Relaxed structures from a DFT study of an S vacancy near the interface of amorphous Al2O3 on monolayer MoS2

They can include metastable forms and reference structures, such as a clean host or a free molecule. Learned potentials proposed many of the starting structures, and made any amorphous part.

A periodic cell (Al60H8Mo16O94S31, charge +1, net moment 1 μB), relaxed in r2SCAN+rVV10:
209
Lattice="12.6898 0 0 0 10.9897 0 0 0 19.6064" pbc="T T T"
S 3.971 1.488 1.535
S 7.196 1.486 1.534
S 2.397 4.239 1.548
S 5.585 4.229 1.508
S 8.783 4.235 1.52
S 11.944 4.262 1.54
S 3.996 6.99 1.489
S 7.187 6.996 1.498
S 0.784 7.065 1.53
S 10.389 7.074 1.539
S 2.34 9.752 1.547
S 5.592 9.753 1.51
S 8.85 9.757 1.542
S 10.394 1.43 1.57
S 0.767 1.444 1.653
Mo 5.586 6.074 3.046
Mo 2.394 0.567 3.121
Mo 5.584 0.584 3.077
Mo 8.786 0.569 3.11
Mo 0.823 3.346 3.128
Mo 3.998 3.33 3.084
Mo 7.18 3.332 3.072
Mo 10.361 3.33 3.091
Mo 2.409 6.096 3.058
Mo 8.775 6.087 3.056
Mo 11.932 6.119 3.089
Mo 4.002 8.814 3.051
Mo 7.192 8.832 3.053
Mo 0.772 8.85 3.118
Mo 10.386 8.86 3.138
Mo 11.914 0.528 3.18
S 4.003 1.495 4.64
S 7.171 1.503 4.636
S 2.427 4.284 4.639
S 5.593 4.254 4.623
S 8.765 4.26 4.626
S 11.927 4.285 4.633
S 0.841 7.022 4.65
S 4.01 6.99 4.607
S 7.174 6.996 4.594
S 10.329 7.021 4.65
S 2.411 9.684 4.625
S 5.591 9.728 4.61
S 0.803 1.499 4.696
S 10.358 1.509 4.686
S 8.765 9.718 4.665
S 11.931 9.721 4.719
H 1.769 10.641 6.601
H 8.224 7.05 6.777
H 9.032 2.367 7.205
H 3.166 2.386 7.303
O 2.186 2.69 7.323
O 11.262 3.61 7.319
O 2.193 10.952 7.411
O 10.465 9.217 7.623
O 11.57 6.664 7.68
O 8.437 6.957 7.717
O 12.268 0.71 7.801
O 4.639 2.099 7.759
O 0.673 8.966 7.835
O 9.39 1.784 7.884
O 6.567 4.618 8.005
O 0.988 5.406 8.033
O 3.77 4.845 8.095
Al 11.917 4.977 8.114
Al 1.273 1.369 8.189
Al 11.228 2.134 8.213
Al 10.146 7.629 8.187
Al 11.915 9.944 8.198
Al 0.698 7.214 8.286
O 2.649 7.634 8.291
Al 5.168 3.666 8.401
O 4.456 9.951 8.427
Al 2.108 4.11 8.452
Al 2.454 9.439 8.459
Al 7.041 6.136 8.617
O 5.532 7.195 8.58
Al 5.071 0.673 8.692
Al 3.871 6.473 8.76
O 6.738 1.143 9.117
O 0.402 2.816 9.135
Al 8.45 1.484 9.388
Al 5.443 8.788 9.375
O 2.276 1.165 9.637
O 11.478 4.924 9.847
O 10.015 7.316 9.894
O 10.822 2.01 9.973
O 0.162 7.386 9.989
O 11.932 9.971 9.984
O 9.28 0.121 10.146
O 2.51 3.815 10.146
O 5.153 3.446 10.191
O 6.808 9.414 10.239
O 2.083 9.714 10.223
O 7.513 6.259 10.319
O 4.767 0.607 10.499
O 3.602 6.221 10.514
Al 1.49 2.429 10.624
O 7.924 2.646 10.639
Al 11.639 3.401 10.717
Al 11.139 0.354 10.809
Al 11.442 6.506 10.755
Al 3.035 0.213 10.949
Al 6.108 1.985 10.866
O 4.571 8.622 10.897
Al 0.5 8.924 10.896
Al 3.885 4.507 11.104
Al 8.15 10.184 11.079
Al 8.838 7.233 11.32
O 0.108 0.95 11.377
Al 3.336 7.613 11.638
O 0.377 3.297 11.819
Al 6.736 5.689 11.791
Al 5.542 10.012 11.756
O 9.078 8.919 11.852
O 6.965 0.25 11.993
O 10.435 3.64 12.047
O 2.515 1.734 12.132
Al 8.727 3.202 12.075
O 10.148 6.328 12.103
O 1.676 8.004 12.135
O 12.476 5.772 12.241
O 5.216 5.031 12.281
O 11.963 8.487 12.297
O 3.818 10.414 12.425
O 10.557 10.911 12.493
O 5.773 2.351 12.63
O 2.768 4.448 12.634
O 7.603 4.396 12.699
O 7.638 6.879 12.745
Al 0.673 1.593 12.911
Al 10.47 9.19 13.032
Al 0.9 4.495 13.084
Al 10.841 5.045 13.108
Al 0.374 7.241 13.126
O 8.725 1.88 13.211
O 6.111 9.093 13.201
O 3.916 7.188 13.325
Al 6.985 1.319 13.626
Al 3.113 2.771 13.609
Al 10.224 1.124 13.708
Al 5.987 3.892 13.69
O 1.325 0.095 13.808
Al 3.062 10.886 13.883
Al 3.281 5.659 14.024
O 11.911 1.614 14.079
O 1.378 2.921 14.127
Al 7.998 5.821 14.12
O 1.456 5.945 14.144
Al 4.815 8.454 14.177
O 12.08 4.419 14.301
O 9.538 4.914 14.326
O 4.237 3.956 14.48
O 9.371 8.721 14.474
O 3.648 1.363 14.665
O 11.997 7.221 14.655
O 6.778 2.694 14.83
O 6.447 5.332 14.822
Al 7.391 9.209 14.762
O 6.855 10.976 14.808
O 3.552 9.549 14.944
O 11.624 9.814 14.891
Al 0.152 0.041 15.102
O 9.691 0.5 15.218
Al 12.495 2.904 15.381
O 5.931 8.302 15.511
Al 12.656 5.717 15.657
O 8.355 6.662 15.739
O 3.537 5.927 15.835
Al 10.028 7.202 15.765
Al 9.819 4.428 16.043
Al 12.442 8.449 15.98
Al 9.934 9.867 16.023
O 10.707 2.895 16.219
Al 4.345 4.399 16.241
O 0.395 1.364 16.272
O 1.029 9.723 16.261
Al 3.986 1.51 16.419
O 10.92 5.752 16.408
O 8.153 9.697 16.439
O 0.585 4.188 16.469
Al 2.778 9.593 16.524
Al 6.976 0.097 16.647
Al 6.935 2.833 16.596
Al 7.002 5.595 16.612
O 0.874 7.085 16.611
Al 9.761 1.474 16.679
O 3.27 3.093 16.827
O 8.249 4.214 16.794
O 10.806 8.426 16.772
O 5.643 1.393 16.896
O 8.073 1.516 17.147
O 5.821 4.168 17.07
Al 2.536 6.682 17.13
O 2.918 0.268 17.216
Al 5.475 8.153 17.202
O 3.539 8.21 17.345
O 10.492 0.078 17.482
Al 1.871 3.888 17.613
Al 1.244 0.813 17.69
O 6.233 6.733 17.712
O 5.849 9.871 17.69
H 11.23 10.945 18.1
O 2.475 5.365 18.243
H 5.274 10.348 18.297
O 1.413 2.414 18.545
O 0.306 10.869 18.812
H 0.389 9.916 18.875
H 1.019 2.426 19.43

A periodic cell (Al60H8Mo16O94S31, charge +2), relaxed in r2SCAN+rVV10:
209
Lattice="12.6898 0 0 0 10.9897 0 0 0 19.6064" pbc="T T T"
S 3.676 1.528 1.512
S 6.869 1.532 1.525
S 2.074 4.289 1.54
S 5.275 4.286 1.51
S 11.564 4.352 1.549
S 0.419 7.035 1.534
S 3.687 7.029 1.508
S 2.078 9.759 1.536
S 5.292 9.764 1.532
S 0.462 1.539 1.604
S 10.023 1.551 1.551
S 8.482 4.351 1.555
S 6.941 7.035 1.551
S 8.479 9.715 1.563
S 11.541 9.72 1.574
Mo 2.091 0.619 3.077
Mo 5.267 0.622 3.071
Mo 8.438 0.614 3.09
Mo 11.586 0.605 3.114
Mo 0.488 3.397 3.107
Mo 3.677 3.371 3.065
Mo 6.86 3.379 3.072
Mo 10.024 3.406 3.108
Mo 2.082 6.123 3.059
Mo 5.276 6.112 3.063
Mo 8.481 6.142 3.137
Mo 11.556 6.149 3.12
Mo 0.46 8.843 3.09
Mo 3.691 8.847 3.068
Mo 6.883 8.849 3.104
Mo 10.012 8.823 3.162
S 0.504 1.544 4.643
S 3.684 1.537 4.615
S 6.847 1.547 4.628
S 10.014 1.55 4.643
S 2.103 4.308 4.625
S 5.265 4.284 4.619
S 0.493 7.013 4.646
S 3.683 7.017 4.616
S 2.086 9.748 4.587
S 5.268 9.779 4.628
S 8.422 4.309 4.667
S 11.611 4.334 4.651
S 6.856 7.01 4.658
S 10.023 7.031 4.703
S 8.451 9.785 4.686
S 11.587 9.764 4.684
H 1.889 10.611 6.576
H 8.301 7.032 6.784
H 9.148 2.381 7.229
H 3.245 2.37 7.273
O 2.264 2.668 7.29
O 11.338 3.599 7.314
O 2.288 10.928 7.397
O 4.715 2.074 7.741
O 11.63 6.655 7.672
O 8.498 6.947 7.727
O 10.536 9.215 7.651
O 12.351 0.692 7.795
O 0.747 8.954 7.827
O 9.488 1.781 7.901
O 6.631 4.6 7.997
O 1.053 5.394 8.027
O 3.829 4.822 8.084
Al 11.981 4.972 8.112
Al 1.362 1.345 8.16
Al 11.339 2.132 8.231
Al 10.209 7.611 8.192
Al 12.002 9.938 8.202
Al 0.773 7.203 8.284
O 2.716 7.616 8.29
Al 5.23 3.647 8.387
Al 2.163 4.082 8.435
O 4.531 9.926 8.43
Al 2.538 9.422 8.457
Al 7.104 6.116 8.621
O 5.596 7.171 8.582
Al 5.149 0.651 8.681
Al 3.935 6.448 8.755
O 6.814 1.123 9.109
O 0.485 2.796 9.091
Al 8.521 1.474 9.383
Al 5.516 8.763 9.378
O 2.341 1.141 9.626
O 11.54 4.917 9.845
O 10.082 7.309 9.899
O 10.912 2.006 9.989
O 0.227 7.376 9.984
O 12.016 9.97 9.992
O 9.355 0.114 10.15
O 2.574 3.786 10.133
O 5.212 3.422 10.178
O 6.881 9.394 10.245
O 2.155 9.702 10.221
O 7.583 6.243 10.322
O 4.839 0.597 10.487
O 3.666 6.195 10.509
Al 1.541 2.404 10.606
O 7.99 2.631 10.639
Al 11.675 3.413 10.744
Al 11.194 0.345 10.811
Al 11.509 6.502 10.761
Al 3.114 0.204 10.946
Al 6.175 1.965 10.862
O 4.643 8.599 10.901
Al 0.581 8.9 10.903
Al 3.947 4.484 11.096
Al 8.223 10.171 11.081
Al 8.903 7.225 11.325
O 0.183 0.941 11.363
Al 3.412 7.582 11.64
O 0.435 3.277 11.804
Al 6.803 5.674 11.792
Al 5.615 9.989 11.757
O 9.152 8.91 11.859
O 7.033 0.23 11.995
O 2.578 1.715 12.119
Al 8.784 3.187 12.082
O 10.487 3.64 12.064
O 10.216 6.324 12.11
O 1.753 7.981 12.131
O 12.542 5.752 12.237
O 5.284 5.006 12.27
O 12.039 8.467 12.294
O 3.898 10.405 12.419
O 10.634 10.896 12.494
O 5.844 2.333 12.626
O 2.835 4.424 12.625
O 7.669 4.385 12.708
O 7.701 6.867 12.75
Al 0.753 1.57 12.912
Al 10.55 9.175 13.043
Al 0.968 4.473 13.08
Al 10.905 5.045 13.121
Al 0.451 7.218 13.126
O 8.792 1.86 13.212
O 6.183 9.07 13.207
O 3.993 7.161 13.326
Al 7.053 1.297 13.625
Al 3.184 2.751 13.598
Al 10.293 1.108 13.709
Al 6.053 3.874 13.689
O 1.396 0.069 13.798
Al 3.135 10.861 13.878
Al 3.349 5.634 14.024
O 11.984 1.595 14.069
O 1.448 2.901 14.115
Al 8.059 5.809 14.129
O 1.528 5.922 14.137
Al 4.886 8.424 14.185
O 12.149 4.401 14.3
O 9.604 4.914 14.337
O 4.304 3.937 14.476
O 9.438 8.702 14.48
O 3.719 1.343 14.654
O 12.071 7.197 14.651
O 6.843 2.672 14.83
O 6.509 5.313 14.828
Al 7.472 9.179 14.769
O 6.933 10.947 14.809
O 3.623 9.524 14.939
O 11.692 9.791 14.876
Al 0.223 0.017 15.094
O 9.763 0.48 15.219
Al 12.565 2.885 15.376
O 6.004 8.282 15.52
Al 0.035 5.696 15.66
O 8.411 6.654 15.749
O 3.604 5.904 15.836
Al 10.089 7.182 15.778
Al 9.891 4.409 16.048
Al 12.514 8.424 15.972
Al 10.011 9.85 16.025
O 10.778 2.876 16.216
Al 4.418 4.378 16.238
O 0.471 1.346 16.258
O 1.097 9.702 16.253
Al 4.061 1.49 16.406
O 10.989 5.735 16.414
O 8.227 9.682 16.446
O 0.656 4.167 16.468
Al 2.847 9.57 16.518
Al 7.006 2.815 16.597
Al 7.069 5.575 16.619
O 0.946 7.063 16.611
Al 7.045 0.078 16.655
Al 9.83 1.456 16.679
O 3.341 3.07 16.823
O 8.318 4.196 16.794
O 10.881 8.41 16.77
O 5.715 1.372 16.891
O 8.143 1.498 17.15
O 5.89 4.148 17.075
Al 2.608 6.662 17.132
O 2.996 0.248 17.203
Al 5.543 8.138 17.211
O 3.611 8.192 17.346
O 10.564 0.063 17.484
Al 1.946 3.87 17.608
Al 1.335 0.811 17.672
O 6.303 6.717 17.722
O 5.928 9.852 17.706
H 11.312 10.941 18.093
O 2.551 5.344 18.248
H 5.338 10.333 18.297
O 1.499 2.397 18.554
H 0.435 9.903 18.754
O 0.395 10.861 18.788
H 0.948 2.425 19.351

A periodic cell (Al60H8Mo16O94S31, charge +2), relaxed in r2SCAN+rVV10:
209
Lattice="12.6898 0 0 0 10.9897 0 0 0 19.6064" pbc="T T T"
S 3.97 1.449 1.538
S 7.197 1.447 1.537
S 5.586 4.19 1.51
S 8.785 4.195 1.526
S 11.944 4.223 1.545
S 0.782 7.027 1.537
S 3.996 6.952 1.492
S 7.189 6.958 1.501
S 10.393 7.036 1.544
S 5.592 9.715 1.515
S 8.854 9.719 1.547
S 10.396 1.387 1.576
S 2.398 4.203 1.552
S 2.335 9.714 1.552
S 0.767 1.401 1.657
Mo 5.587 6.037 3.045
Mo 2.394 0.529 3.124
Mo 5.584 0.547 3.079
Mo 8.787 0.53 3.113
Mo 0.825 3.306 3.13
Mo 3.999 3.292 3.085
Mo 7.179 3.294 3.073
Mo 10.362 3.289 3.095
Mo 8.776 6.049 3.058
Mo 2.409 6.059 3.061
Mo 11.931 6.078 3.095
Mo 0.77 8.812 3.124
Mo 4.002 8.776 3.052
Mo 7.193 8.794 3.054
Mo 10.391 8.823 3.14
Mo 11.916 0.486 3.186
S 4.004 1.458 4.64
S 7.172 1.465 4.636
S 2.429 4.246 4.636
S 5.594 4.218 4.621
S 8.765 4.222 4.625
S 11.928 4.241 4.631
S 4.013 6.953 4.607
S 7.174 6.958 4.593
S 2.414 9.645 4.626
S 5.591 9.69 4.609
S 0.806 1.461 4.696
S 10.359 1.469 4.688
S 0.843 6.983 4.652
S 10.329 6.984 4.651
S 8.767 9.679 4.664
S 11.931 9.681 4.726
H 1.769 10.637 6.6
H 8.231 7.056 6.78
H 9.058 2.411 7.22
H 3.183 2.398 7.288
O 2.202 2.699 7.303
O 11.266 3.634 7.306
O 2.206 10.959 7.397
O 10.471 9.241 7.647
O 11.573 6.686 7.675
O 8.443 6.971 7.721
O 12.278 0.725 7.791
O 4.649 2.107 7.751
O 0.683 8.983 7.832
O 9.408 1.812 7.888
O 6.573 4.629 8.006
O 0.992 5.422 8.028
O 3.772 4.854 8.088
Al 11.92 5 8.111
Al 1.287 1.38 8.167
Al 11.255 2.162 8.217
Al 10.149 7.641 8.194
Al 11.934 9.967 8.197
Al 0.708 7.231 8.285
O 2.654 7.647 8.291
Al 5.171 3.678 8.395
Al 2.107 4.117 8.438
O 4.46 9.96 8.429
Al 2.47 9.453 8.459
Al 7.046 6.149 8.622
O 5.535 7.204 8.581
Al 5.082 0.681 8.687
Al 3.874 6.481 8.757
O 6.746 1.153 9.113
O 0.411 2.828 9.1
Al 8.456 1.505 9.383
Al 5.447 8.795 9.378
O 2.271 1.171 9.63
O 11.475 4.944 9.842
O 10.017 7.336 9.9
O 10.831 2.034 9.976
O 0.161 7.404 9.985
O 11.949 10.001 9.99
O 9.284 0.141 10.147
O 2.511 3.817 10.136
O 5.148 3.453 10.185
O 6.809 9.426 10.246
O 2.086 9.732 10.223
O 7.517 6.274 10.325
O 4.77 0.625 10.491
O 3.601 6.226 10.511
Al 1.476 2.438 10.61
O 7.923 2.66 10.64
Al 11.613 3.434 10.733
Al 11.119 0.374 10.806
Al 11.442 6.526 10.761
Al 3.044 0.233 10.95
Al 6.11 1.993 10.866
O 4.571 8.63 10.9
Al 0.511 8.929 10.903
Al 3.882 4.515 11.102
Al 8.153 10.199 11.082
Al 8.838 7.253 11.326
O 0.102 0.978 11.363
Al 3.342 7.612 11.641
O 0.368 3.308 11.804
Al 6.735 5.705 11.794
Al 5.544 10.021 11.757
O 9.083 8.939 11.858
O 6.964 0.26 11.996
O 2.506 1.743 12.121
Al 8.717 3.217 12.082
O 10.422 3.663 12.058
O 10.148 6.348 12.109
O 1.682 8.01 12.133
O 12.474 5.78 12.238
O 5.216 5.038 12.275
O 11.969 8.497 12.295
O 3.828 10.434 12.423
O 10.561 10.927 12.492
O 5.774 2.362 12.629
O 2.766 4.453 12.628
O 7.601 4.414 12.707
O 7.633 6.897 12.752
Al 0.68 1.599 12.913
Al 10.48 9.206 13.045
Al 0.897 4.502 13.083
Al 10.836 5.068 13.119
Al 0.378 7.247 13.127
O 8.722 1.891 13.213
O 6.111 9.099 13.206
O 3.921 7.19 13.328
Al 6.984 1.327 13.627
Al 3.112 2.779 13.603
Al 10.222 1.136 13.71
Al 5.984 3.903 13.691
O 1.322 0.097 13.797
Al 3.061 10.889 13.881
Al 3.277 5.664 14.028
O 11.912 1.622 14.072
O 1.376 2.929 14.118
Al 7.991 5.836 14.129
O 1.455 5.952 14.139
Al 4.813 8.455 14.185
O 12.078 4.428 14.3
O 9.535 4.937 14.336
O 4.233 3.964 14.479
O 9.363 8.733 14.479
O 3.642 1.37 14.661
O 11.994 7.223 14.652
O 6.773 2.701 14.832
O 6.44 5.342 14.828
Al 7.4 9.206 14.769
O 6.86 10.974 14.808
O 3.549 9.552 14.943
O 11.619 9.817 14.873
Al 0.149 0.044 15.095
O 9.689 0.507 15.218
Al 12.491 2.91 15.38
O 5.932 8.308 15.518
Al 12.651 5.722 15.66
O 8.343 6.681 15.747
O 3.53 5.931 15.84
Al 10.021 7.207 15.775
Al 9.818 4.435 16.048
Al 12.44 8.452 15.974
Al 9.936 9.877 16.024
O 10.704 2.902 16.216
Al 4.342 4.404 16.242
O 0.393 1.368 16.265
O 1.022 9.73 16.253
Al 3.979 1.516 16.415
O 10.917 5.76 16.416
O 8.151 9.711 16.447
O 0.582 4.192 16.467
Al 2.77 9.598 16.521
Al 6.932 2.844 16.599
Al 6.997 5.604 16.618
O 0.871 7.091 16.61
Al 6.968 0.108 16.653
Al 9.756 1.482 16.679
O 3.265 3.099 16.829
O 8.245 4.225 16.796
O 10.806 8.437 16.769
O 5.637 1.401 16.892
O 8.068 1.525 17.149
O 5.817 4.178 17.075
Al 2.53 6.687 17.135
O 2.913 0.273 17.213
Al 5.466 8.165 17.208
O 3.534 8.218 17.348
O 10.492 0.087 17.48
Al 1.866 3.895 17.612
Al 1.24 0.82 17.686
O 6.233 6.748 17.721
O 5.846 9.882 17.697
H 11.225 10.954 18.103
O 2.464 5.372 18.253
H 5.254 10.368 18.281
O 1.407 2.421 18.549
H 0.373 9.915 18.844
O 0.311 10.872 18.813
H 0.95 2.451 19.4

A periodic cell (Al60H8Mo16O94S31), relaxed in r2SCAN+rVV10:
209
Lattice="12.6898 0 0 0 10.9897 0 0 0 19.6064" pbc="T T T"
S 3.987 1.532 1.533
S 7.211 1.529 1.53
S 2.41 4.283 1.539
S 5.6 4.273 1.502
S 8.8 4.281 1.508
S 11.958 4.308 1.533
S 4.01 7.032 1.482
S 7.201 7.038 1.49
S 0.798 7.112 1.523
S 10.402 7.118 1.53
S 2.353 9.797 1.541
S 5.605 9.792 1.502
S 8.864 9.799 1.534
S 0.782 1.484 1.648
S 10.409 1.474 1.563
Mo 5.601 6.116 3.044
Mo 2.413 0.613 3.12
Mo 5.6 0.624 3.073
Mo 8.801 0.612 3.104
Mo 0.836 3.39 3.12
Mo 4.01 3.374 3.08
Mo 7.198 3.377 3.067
Mo 10.378 3.375 3.087
Mo 2.424 6.141 3.057
Mo 8.789 6.131 3.053
Mo 11.947 6.164 3.083
Mo 0.781 8.897 3.122
Mo 4.016 8.855 3.05
Mo 7.208 8.873 3.051
Mo 10.403 8.904 3.136
Mo 11.928 0.568 3.179
S 4.02 1.539 4.64
S 7.186 1.547 4.635
S 2.438 4.325 4.64
S 5.606 4.296 4.62
S 8.781 4.302 4.627
S 11.945 4.331 4.632
S 4.023 7.032 4.606
S 7.189 7.038 4.593
S 0.853 7.064 4.649
S 10.343 7.063 4.645
S 2.425 9.73 4.624
S 5.606 9.77 4.611
S 0.816 1.544 4.693
S 10.37 1.554 4.68
S 8.778 9.761 4.66
S 11.942 9.766 4.72
H 1.844 10.692 6.58
H 8.22 7.038 6.77
H 8.913 2.155 7.103
H 3.13 2.377 7.314
O 11.254 3.582 7.327
O 2.156 2.687 7.352
O 2.174 10.962 7.446
O 10.457 9.202 7.632
O 11.565 6.642 7.688
O 8.431 6.947 7.713
O 12.241 0.705 7.811
O 9.33 1.714 7.85
O 4.622 2.096 7.779
O 0.663 8.952 7.846
O 6.56 4.61 8.015
O 0.981 5.393 8.043
O 3.768 4.843 8.1
Al 11.91 4.949 8.114
Al 1.236 1.373 8.219
Al 11.133 2.088 8.155
Al 10.14 7.611 8.184
Al 11.904 9.931 8.2
Al 0.682 7.198 8.287
O 2.64 7.626 8.301
Al 5.161 3.661 8.406
O 4.448 9.945 8.427
Al 2.111 4.112 8.463
Al 2.429 9.43 8.459
Al 7.037 6.13 8.612
O 5.528 7.19 8.58
Al 5.057 0.665 8.694
Al 3.869 6.47 8.761
O 6.725 1.13 9.124
O 0.397 2.822 9.196
Al 8.441 1.46 9.394
Al 5.434 8.783 9.37
O 2.26 1.159 9.657
O 11.477 4.896 9.848
O 10.772 1.987 9.921
O 10.014 7.292 9.893
O 0.153 7.368 9.995
O 11.923 9.959 9.987
O 9.265 0.094 10.15
O 5.159 3.445 10.199
O 2.53 3.818 10.153
O 6.799 9.403 10.241
O 2.069 9.704 10.228
O 7.509 6.252 10.315
O 4.758 0.596 10.505
O 3.607 6.218 10.52
Al 1.516 2.442 10.644
O 7.921 2.629 10.636
Al 11.679 3.338 10.666
Al 11.438 6.469 10.748
Al 11.119 0.342 10.8
Al 6.105 1.977 10.865
O 4.559 8.621 10.892
Al 0.484 8.909 10.897
Al 3.025 0.199 10.951
Al 3.896 4.508 11.111
Al 8.142 10.16 11.089
Al 8.843 7.212 11.317
O 0.057 0.973 11.381
Al 3.327 7.611 11.637
O 0.393 3.301 11.83
Al 6.741 5.674 11.787
Al 5.533 10.007 11.75
O 9.079 8.898 11.852
O 6.961 0.238 11.994
O 10.46 3.592 12.023
O 2.513 1.727 12.137
Al 8.742 3.186 12.062
O 10.142 6.286 12.094
O 1.667 7.993 12.137
O 12.474 5.763 12.246
O 5.221 5.027 12.29
O 11.957 8.481 12.307
O 3.809 10.402 12.427
O 10.539 10.901 12.491
O 5.769 2.339 12.629
O 2.772 4.443 12.64
O 7.61 4.377 12.683
O 7.644 6.86 12.742
Al 0.653 1.597 12.908
Al 10.467 9.187 13.041
Al 0.903 4.49 13.091
Al 10.848 5 13.089
Al 0.364 7.232 13.131
O 8.722 1.87 13.205
O 6.11 9.082 13.189
O 3.912 7.188 13.322
Al 6.986 1.308 13.623
Al 3.109 2.763 13.618
Al 10.221 1.116 13.708
Al 5.988 3.878 13.691
O 1.315 0.093 13.789
Al 3.051 10.879 13.882
Al 3.283 5.655 14.022
O 11.904 1.609 14.084
O 1.378 2.913 14.135
Al 8.012 5.793 14.108
O 1.455 5.94 14.146
Al 4.815 8.453 14.171
O 12.083 4.404 14.303
O 9.543 4.867 14.311
O 4.239 3.945 14.483
O 9.36 8.713 14.468
O 3.641 1.352 14.668
O 11.986 7.208 14.661
O 6.78 2.679 14.827
O 6.458 5.314 14.811
Al 7.394 9.197 14.757
O 6.85 10.963 14.803
O 3.565 9.553 14.944
O 11.607 9.806 14.886
Al 0.158 0.013 15.098
O 9.678 0.491 15.214
Al 12.494 2.885 15.387
O 5.934 8.291 15.501
Al 12.651 5.7 15.66
O 8.371 6.633 15.722
O 3.542 5.924 15.824
Al 10.039 7.184 15.754
Al 9.818 4.405 16.036
Al 12.441 8.434 15.992
Al 9.929 9.855 16.022
O 10.707 2.876 16.227
Al 4.337 4.392 16.247
O 1.047 9.686 16.183
O 0.393 1.338 16.274
Al 3.98 1.495 16.423
O 10.918 5.729 16.403
O 8.147 9.682 16.433
O 0.583 4.171 16.473
Al 2.776 9.586 16.52
Al 6.971 0.081 16.644
Al 6.932 2.816 16.593
Al 7.006 5.576 16.599
O 0.867 7.062 16.614
Al 9.76 1.452 16.684
O 3.266 3.08 16.821
O 8.247 4.194 16.785
O 10.799 8.409 16.765
O 5.639 1.379 16.89
O 8.069 1.499 17.146
O 5.82 4.153 17.058
Al 2.536 6.677 17.121
O 2.902 0.259 17.219
Al 5.474 8.136 17.192
O 3.54 8.199 17.331
O 10.483 0.048 17.472
Al 1.874 3.883 17.615
Al 1.239 0.825 17.707
O 6.233 6.713 17.688
O 5.843 9.851 17.679
H 11.224 10.875 18.084
O 2.503 5.355 18.221
H 5.331 10.296 18.363
O 1.425 2.42 18.55
O 0.235 10.826 18.698
H 1.048 2.423 19.445
H 0.498 10.234 19.403
